Relaxed surfaces of YCu2Ni3 (P6/mmm)

Miller indices refer to the conventional cell with roughly a = 4.9 Å, c = 4.0 Å. A slab's termination, or an adsorbate's site, needn't be the most stable one. Unless it was free, the lattice is the bulk crystal's, which may come from another functional.

A (10-10) slab (8 Cu, 12 Ni and 4 Y atoms), relaxed in r2SCAN with the first 12 atoms held:
24
Lattice="3.9203 0 0 0 4.9105 0 0 0 30.893" pbc="T T F"
Cu 0 0 11.903
Ni 1.96 1.228 12.611
Ni 1.96 3.683 12.611
Cu 0 2.455 13.32
Y 0 0 14.738
Ni 1.96 2.455 14.738
Cu 0 2.455 16.155
Ni 1.96 1.228 16.864
Ni 1.96 3.683 16.864
Cu 0 0 17.573
Ni 1.96 0 18.99
Y 0 2.455 18.99
Cu 0 2.455 7.719
Ni 1.96 1.28 8.503
Ni 1.96 3.63 8.503
Cu 0 0 8.799
Ni 1.96 0 10.494
Y 0 2.455 10.451
Cu 0 0 20.395
Ni 1.96 1.207 21.157
Ni 1.96 3.703 21.157
Cu 0 2.455 21.826
Y 0 0 23.168
Ni 1.96 2.455 23.18

A (11-21) slab (20 Cu, 30 Ni and 10 Y atoms), relaxed in r2SCAN:
60
Lattice="6.2834 0 0 -1.0542 12.5226 0 0 0 25.7042" pbc="T T F"
Ni -0.907 12.385 7.956
Cu -0.469 10.129 8.598
Cu 1.355 12.123 8.594
Cu 0.054 3.991 8.653
Cu 1.831 5.892 8.665
Y 4.494 1.649 8.809
Ni 1.155 1.763 8.782
Ni 4.149 5.011 8.812
Ni 0.592 7.939 8.814
Ni 3.595 11.197 8.788
Y 3.992 7.885 8.869
Ni 2.234 3.764 9.667
Ni 1.679 9.964 9.666
Y -0.496 12.01 10.729
Ni 2.577 12.022 10.745
Cu 2.464 1.628 10.771
Ni 0.277 2.697 10.752
Cu 4.358 3.677 10.774
Y 0.036 5.741 10.846
Ni 3.122 5.77 10.787
Cu 1.931 7.864 10.784
Ni -0.263 8.918 10.777
Cu 3.817 9.928 10.786
Ni 4.646 1.51 11.781
Ni 4.108 7.771 11.824
Ni 2.719 0.395 12.835
Cu 0.544 1.442 12.816
Cu 3.844 11.865 12.818
Y 2.446 3.528 12.852
Ni 5.588 3.528 12.852
Cu 4.348 5.615 12.888
Ni 2.173 6.661 12.869
Cu -0.006 7.714 12.887
Y 1.919 9.789 12.852
Ni 5.061 9.789 12.852
Ni 0.246 5.547 13.923
Ni -0.271 11.808 13.88
Ni 1.77 1.286 14.918
Y 4.856 1.315 14.858
Cu 0.533 3.379 14.93
Cu 2.428 5.428 14.934
Cu 0.021 9.651 14.918
Ni 4.1 10.661 14.928
Cu 1.907 11.715 14.92
Ni 4.615 4.359 14.952
Ni 1.261 7.556 14.959
Y 4.334 7.568 14.975
Ni 2.657 3.292 16.037
Ni 2.159 9.615 16.039
Y -0.155 11.693 16.836
Ni 0.743 2.045 16.893
Ni 3.736 5.293 16.922
Y 0.398 5.407 16.895
Ni 0.243 8.382 16.916
Ni 3.245 11.639 16.89
Cu 3.061 1.164 17.039
Cu 4.837 3.065 17.051
Cu 2.483 7.455 17.11
Cu 4.306 9.45 17.106
Ni 4.745 7.194 17.748

A (0001) slab (8 Cu, 12 Ni and 4 Y atoms), relaxed in r2SCAN with the first 12 atoms held:
24
Lattice="4.9105 0 0 -2.4553 4.2526 0 0 0 29.0209" pbc="T T F"
Y 0 0 11.57
Cu 2.455 1.418 11.57
Cu 0 2.835 11.57
Ni 2.455 0 13.53
Ni -1.228 2.126 13.53
Ni 1.228 2.126 13.53
Y 0 0 15.491
Cu 2.455 1.418 15.491
Cu 0 2.835 15.491
Ni 2.455 0 17.451
Ni -1.228 2.126 17.451
Ni 1.228 2.126 17.451
Cu 2.455 1.418 7.589
Cu 0 2.835 7.589
Y 0 0 8.003
Ni 2.455 0 9.58
Ni -1.228 2.126 9.58
Ni 1.228 2.126 9.58
Cu 2.455 1.418 19.408
Cu 0 2.835 19.408
Y 0 0 19.633
Ni 2.455 0 21.343
Ni -1.228 2.126 21.343
Ni 1.228 2.126 21.343

A (20-21) slab (24 Cu, 36 Ni and 12 Y atoms), relaxed in r2SCAN:
72
Lattice="9.2513 0 0 -2.6064 9.4688 0 0 0 26.5145" pbc="T T F"
Y 0.19 0.043 7.994
Cu 2.02 8.208 8.239
Cu 3.233 3.421 8.306
Ni 6.283 0.472 8.708
Ni 1.017 2.66 8.661
Ni 5.509 2.735 8.702
Ni 4.822 5.202 8.689
Ni 4.342 7.543 8.702
Ni -0.304 7.715 8.677
Cu 6.672 6.776 8.818
Cu 7.879 2.3 8.855
Y 3.464 0.924 9.577
Y 2.14 5.709 9.605
Cu 6.77 4.404 9.856
Cu 5.294 9.112 10.241
Ni -0.92 6.116 10.448
Ni 0.317 1.372 10.48
Ni -0.256 3.742 10.458
Ni 4.359 3.76 10.484
Ni -1.647 8.44 10.468
Ni 2.992 8.448 10.452
Cu 2.042 3.097 10.751
Cu 0.687 7.841 10.821
Y 5.393 6.51 11.332
Y 6.635 1.897 11.374
Cu 2.017 0.537 11.979
Cu 0.699 5.302 12.044
Ni 3.684 2.278 12.321
Ni 7.623 4.648 12.259
Ni 3.009 4.656 12.325
Ni 2.369 7.018 12.339
Ni 1.738 9.394 12.334
Ni 6.363 9.389 12.362
Cu 4.046 8.741 12.612
Cu 5.304 4.018 12.696
Y 0.735 2.738 13.229
Y -0.606 7.483 13.285
Cu 4.076 6.204 13.818
Cu 5.334 1.481 13.903
Ni 3.017 0.833 14.153
Ni 7.642 0.828 14.18
Ni 7.011 3.204 14.176
Ni 6.371 5.566 14.189
Ni 5.697 7.943 14.193
Ni 1.757 5.574 14.255
Cu 0.718 0.215 14.536
Cu -0.571 4.92 14.47
Y 2.745 8.325 15.141
Y 3.987 3.712 15.182
Cu -0.559 2.381 15.693
Cu -1.914 7.125 15.763
Ni 1.776 1.781 16.047
Ni 5.021 6.462 16.03
Ni -0.188 8.849 16.034
Ni 6.388 1.774 16.062
Ni 1.049 4.105 16.067
Ni 0.385 6.48 16.056
Cu 4.086 1.11 16.274
Cu 2.61 5.817 16.658
Y 7.24 4.513 16.91
Y 5.916 9.298 16.937
Cu 2.708 3.446 17.696
Cu 1.501 7.922 17.659
Ni 5.703 0.281 17.807
Ni 0.433 2.507 17.838
Ni 5.038 2.679 17.813
Ni 4.558 5.02 17.826
Ni 3.872 7.487 17.813
Ni -0.888 7.562 17.854
Cu 6.147 6.801 18.209
Cu 7.36 2.013 18.275
Y 2.545 0.71 18.521

A (11-20) slab (20 Cu, 30 Ni and 10 Y atoms), relaxed in r2SCAN:
60
Lattice="7.8405 0 0 0 8.5053 0 0 0 27.5763" pbc="T T F"
Ni 1.96 1.943 7.874
Ni 1.96 6.562 7.874
Cu 3.958 2.914 8.81
Cu 7.803 2.914 8.81
Cu 3.958 5.591 8.81
Cu 7.803 5.591 8.81
Ni 1.96 4.253 8.908
Y 0.145 0 8.952
Y 3.776 0 8.952
Ni 5.88 4.253 9.142
Ni 1.96 2.141 10.135
Ni 5.88 2.098 10.072
Ni 1.96 6.364 10.135
Ni 5.88 6.407 10.072
Ni 1.96 0 11.332
Ni 5.88 0 11.271
Cu 3.924 1.422 11.346
Cu 7.837 1.422 11.346
Y 0.003 4.253 11.32
Y 3.917 4.253 11.32
Cu 3.924 7.083 11.346
Cu 7.837 7.083 11.346
Ni 1.96 2.131 12.579
Ni 5.88 2.124 12.553
Ni 1.96 6.374 12.579
Ni 5.88 6.381 12.553
Y 0 0 13.788
Y 3.92 0 13.788
Cu 0 2.839 13.788
Cu 3.92 2.839 13.788
Ni 1.96 4.253 13.788
Ni 5.88 4.253 13.788
Cu 0 5.666 13.788
Cu 3.92 5.666 13.788
Ni 1.96 2.124 15.023
Ni 5.88 2.131 14.998
Ni 1.96 6.381 15.023
Ni 5.88 6.374 14.998
Ni 5.88 0 16.245
Cu 0.003 1.422 16.23
Cu 3.917 1.422 16.23
Cu 0.003 7.083 16.23
Cu 3.917 7.083 16.23
Ni 1.96 0 16.306
Y 3.923 4.253 16.257
Y 7.838 4.253 16.257
Ni 5.88 2.141 17.442
Ni 5.88 6.364 17.442
Ni 1.96 2.098 17.505
Ni 1.96 6.407 17.505
Ni 1.96 4.253 18.434
Y 4.065 0 18.624
Y 7.696 0 18.624
Ni 5.88 4.253 18.669
Cu 0.037 2.914 18.766
Cu 3.883 2.914 18.766
Cu 0.037 5.591 18.766
Cu 3.883 5.591 18.766
Ni 5.88 1.943 19.702
Ni 5.88 6.562 19.702

A (10-11) slab (10 Cu, 15 Ni and 5 Y atoms), relaxed in r2SCAN with the first 11 atoms held:
30
Lattice="4.9105 0 0 2.4553 5.7839 0 0 0 28.7512" pbc="T T F"
Ni 1.228 2.422 12.454
Ni 3.683 2.422 12.454
Y 4.911 5.314 12.454
Cu 2.455 4.272 13.415
Ni 4.911 0.859 13.895
Cu 4.911 3.23 14.376
Y 2.455 2.187 15.336
Ni 3.683 5.079 15.336
Ni 6.138 5.079 15.336
Cu 4.911 1.145 16.297
Ni 4.911 3.516 16.778
Cu 4.911 4.734 7.699
Ni 2.455 1.364 8.269
Cu 2.455 3.794 8.431
Y 4.911 2.703 9.648
Ni 3.684 5.543 9.572
Ni 6.137 5.543 9.572
Cu 2.455 1.597 10.573
Ni 2.455 3.979 10.974
Cu 4.911 0.561 11.491
Cu 2.455 0.111 17.264
Ni 1.221 1.953 18.233
Ni 3.689 1.953 18.233
Y 2.455 4.816 18.189
Cu 4.911 3.811 19.181
Ni 2.455 0.446 19.69
Cu 2.455 2.819 20.175
Y 4.911 1.497 20.853
Ni 3.657 4.712 20.971
Ni 6.164 4.712 20.971

A (30-31) slab (32 Cu, 48 Ni and 16 Y atoms), relaxed in r2SCAN:
96
Lattice="4.9105 0 0 0 25.0121 0 0 0 25.9646" pbc="T T F"
Ni 2.455 1.91 7.832
Cu 2.455 7.742 8.343
Cu 0 20.286 8.308
Cu 2.455 24.513 8.323
Cu 0 11.931 8.39
Ni 1.268 22.354 8.445
Ni 3.643 22.354 8.445
Y 0 3.75 8.5
Ni 1.187 9.786 8.467
Ni 3.724 9.786 8.467
Y 2.455 16.571 8.529
Ni 0 18.039 9.035
Ni 2.455 5.508 9.083
Cu 2.455 11.614 9.344
Cu 0 24.144 9.381
Cu 0 15.689 9.591
Ni 1.236 1.158 9.684
Ni 3.675 1.158 9.684
Cu 2.455 3.23 9.744
Y 0 7.495 9.743
Ni 1.204 13.635 9.657
Ni 3.707 13.635 9.657
Y 2.455 20.109 9.72
Ni 0 21.754 10.337
Ni 2.455 9.214 10.36
Y 0 11.055 10.935
Cu 2.455 15.225 10.932
Y 2.455 23.601 10.931
Ni 1.21 4.826 11.025
Ni 3.701 4.826 11.025
Cu 2.455 6.89 11.031
Ni 1.236 17.324 10.954
Ni 3.675 17.324 10.954
Cu 0 19.414 10.98
Cu 0 2.716 11.051
Ni 0 0.36 11.615
Ni 2.455 12.861 11.568
Y 2.455 2.198 12.345
Cu 2.455 10.562 12.338
Y 0 14.699 12.25
Cu 2.455 18.921 12.318
Ni 1.232 21.005 12.324
Ni 3.678 21.005 12.324
Cu 0 23.069 12.349
Cu 0 6.417 12.389
Ni 1.223 8.491 12.354
Ni 3.688 8.491 12.354
Ni 2.455 16.582 12.939
Ni 0 4.092 13.025
Cu 0 1.753 13.647
Cu 0 10.112 13.627
Ni 1.233 12.183 13.611
Ni 3.678 12.183 13.611
Cu 2.455 14.257 13.575
Y 0 18.476 13.619
Cu 2.455 22.617 13.615
Ni 1.223 24.681 13.641
Ni 3.687 24.681 13.641
Y 2.455 5.975 13.715
Ni 2.455 20.314 14.349
Ni 0 7.813 14.397
Cu 0 13.784 14.934
Ni 1.245 15.848 14.94
Ni 3.665 15.848 14.94
Cu 2.455 17.958 14.913
Cu 2.455 1.26 14.984
Ni 1.22 3.35 15.011
Ni 3.691 3.35 15.011
Cu 0 5.449 15.032
Y 2.455 9.618 15.03
Y 0 22.085 15.034
Ni 0 11.46 15.604
Ni 2.455 23.932 15.628
Y 0 0.565 16.244
Y 2.455 13.179 16.222
Cu 0 17.444 16.22
Ni 1.251 7.039 16.307
Ni 3.659 7.039 16.307
Ni 1.219 19.516 16.281
Ni 3.691 19.516 16.281
Cu 2.455 4.984 16.374
Cu 0 9.06 16.621
Cu 2.455 21.542 16.584
Ni 2.455 2.635 16.929
Ni 0 15.166 16.882
Y 0 4.103 17.436
Ni 1.268 10.888 17.497
Ni 3.642 10.888 17.497
Y 2.455 16.924 17.464
Ni 1.188 23.332 17.52
Ni 3.723 23.332 17.52
Cu 2.455 8.742 17.574
Cu 0 12.932 17.621
Cu 0 21.173 17.641
Cu 2.455 0.388 17.656
Ni 0 18.764 18.133

A (21-31) slab (28 Cu, 42 Ni and 14 Y atoms), relaxed in r2SCAN:
84
Lattice="9.2513 0 0 -4.0384 11.9003 0 0 0 25.7103" pbc="T T F"
Ni 5.393 9.678 7.858
Cu 5.883 5.524 7.994
Cu 3.802 11.447 7.986
Ni 0.879 0.071 8.549
Ni 5.637 0.179 8.518
Ni 3.644 6.12 8.49
Y 4.763 2.905 8.603
Ni -1.126 6.096 8.612
Y 2.773 8.846 8.573
Cu 3.25 0.445 8.802
Cu 1.251 6.383 8.778
Ni 1.633 2.214 9.222
Cu 0.07 4.112 9.209
Cu -1.901 10.041 9.197
Ni -0.352 8.185 9.258
Ni 2.369 4.516 9.81
Y 8.076 1.587 9.926
Ni 6.965 4.506 9.868
Y 6.019 7.586 9.886
Ni 0.339 10.488 9.86
Ni 4.936 10.488 9.952
Cu 4.656 5.082 10.362
Cu 2.622 11.028 10.395
Ni 4.951 0.843 10.642
Ni 2.933 6.789 10.63
Cu 3.29 2.589 10.911
Cu 1.291 8.562 10.92
Y 2.03 0.085 11.323
Ni 0.98 3.129 11.325
Ni 5.622 3.09 11.349
Y 0.016 6.052 11.302
Ni 3.602 9.046 11.386
Ni -1.038 9.089 11.357
Cu 7.919 3.597 11.884
Cu 5.897 9.547 11.934
Ni 6.281 5.344 12.106
Ni 4.266 11.307 12.141
Cu 6.645 1.15 12.381
Cu 4.632 7.101 12.364
Y 3.326 4.625 12.836
Ni -0.294 1.648 12.855
Ni 4.332 1.648 12.855
Ni -2.313 7.598 12.855
Ni 2.313 7.598 12.855
Y 1.299 10.572 12.874
Cu 2.019 2.147 13.329
Cu -0.006 8.095 13.346
Ni 0.36 3.889 13.57
Ni -1.656 9.853 13.604
Cu -1.271 5.65 13.776
Cu -3.293 11.6 13.826
Ni 1.023 6.151 14.324
Ni 3.042 0.207 14.362
Ni 7.684 0.168 14.386
Y 6.634 3.212 14.387
Ni 5.664 6.108 14.353
Y 4.61 9.145 14.408
Cu 5.374 0.707 14.8
Cu 3.335 6.635 14.79
Ni 3.713 2.454 15.069
Ni 1.692 8.407 15.081
Cu 2.003 4.169 15.316
Cu -0.03 10.115 15.349
Y 0.588 1.71 15.784
Ni -0.31 4.709 15.758
Ni 4.287 4.709 15.85
Y -1.393 7.611 15.825
Ni -2.34 10.691 15.842
Ni 2.256 10.681 15.901
Ni 7.031 1.082 16.488
Cu 6.527 5.156 16.513
Ni 4.977 7.012 16.453
Cu 4.556 11.085 16.501
Cu 5.414 2.852 16.909
Cu 3.375 8.814 16.932
Y 3.901 0.391 17.107
Y 1.853 6.351 17.137
Ni 5.752 9.101 17.098
Ni 3.027 3.117 17.192
Ni 7.785 3.226 17.162
Ni 0.982 9.077 17.22
Cu 0.824 3.75 17.724
Cu -1.258 9.673 17.717
Ni -0.768 5.519 17.852

A (21-30) slab (14 Cu, 21 Ni and 7 Y atoms), relaxed in r2SCAN with the first 15 atoms held:
42
Lattice="3.9203 0 0 0 12.992 0 0 0 26.8193" pbc="T T F"
Ni 1.96 2.784 11.668
Y 0 9.28 11.668
Cu 0 6.496 12.204
Ni 1.96 5.104 12.472
Ni 1.96 11.6 12.472
Cu 0 3.712 12.74
Y 0 0.928 13.276
Ni 1.96 7.424 13.276
Cu 0 11.136 13.811
Ni 1.96 3.248 14.079
Ni 1.96 9.744 14.079
Cu 0 8.352 14.347
Y 0 5.568 14.883
Ni 1.96 12.064 14.883
Cu 0 2.784 15.419
Ni 1.96 10.914 7.832
Y 0 12.927 8.549
Ni 1.96 6.356 8.676
Cu 0 10.093 8.916
Ni 1.96 2.353 9.333
Ni 1.96 8.814 9.335
Cu 0 7.482 9.426
Y 0 4.654 10.005
Ni 1.96 11.129 10.088
Cu 0 1.869 10.593
Ni 1.96 0.472 10.806
Ni 1.96 6.952 10.884
Cu 0 12.07 11.168
Ni 1.96 1.381 15.706
Ni 1.96 7.839 15.67
Cu 0 12.929 15.934
Y 0 10.128 16.486
Ni 1.96 3.653 16.567
Ni 1.96 5.972 17.131
Cu 0 7.297 17.263
Ni 1.96 12.606 17.359
Cu 0 4.68 17.564
Y 0 1.771 17.922
Ni 1.96 8.392 17.965
Ni 1.96 10.613 18.631
Cu 0 11.94 18.659
Cu 0 9.294 19.08

A (11-22) slab (14 Cu, 21 Ni and 7 Y atoms), relaxed in r2SCAN:
42
Lattice="6.2834 0 0 0 8.5053 0 0 0 26.0229" pbc="T T F"
Ni 0.259 6.436 7.823
Cu 2.398 2.926 8.428
Cu 2.415 5.519 8.379
Y 2.636 8.414 8.634
Ni 5.498 8.464 8.569
Ni 4.528 2.014 9.243
Ni 4.585 6.386 9.201
Cu 0.539 1.473 9.826
Ni 3.699 4.241 9.926
Y 0.536 4.296 10.049
Cu 0.521 7.104 9.991
Ni 2.683 2.13 10.689
Ni 2.708 6.38 10.699
Ni 1.75 0.02 11.473
Y 4.919 0.029 11.479
Cu 4.87 2.845 11.497
Cu 4.868 5.683 11.492
Ni 0.777 2.133 12.221
Ni 0.789 6.394 12.256
Cu 2.973 1.445 13.011
Y 2.973 4.274 13.011
Ni 6.115 4.259 13.011
Cu 2.973 7.111 13.011
Ni 5.169 2.133 13.802
Ni 5.157 6.394 13.767
Y 1.027 0.029 14.544
Cu 1.076 2.845 14.525
Cu 1.078 5.683 14.53
Ni 4.196 0.02 14.55
Ni 3.263 2.13 15.334
Ni 3.238 6.38 15.324
Y 5.41 4.296 15.974
Cu 5.425 7.104 16.032
Ni 2.247 4.241 16.097
Cu 5.407 1.473 16.197
Ni 1.418 2.014 16.78
Ni 1.361 6.386 16.822
Y 3.31 8.414 17.388
Ni 0.448 8.464 17.454
Cu 3.548 2.926 17.595
Cu 3.531 5.519 17.644
Ni 5.687 6.436 18.2
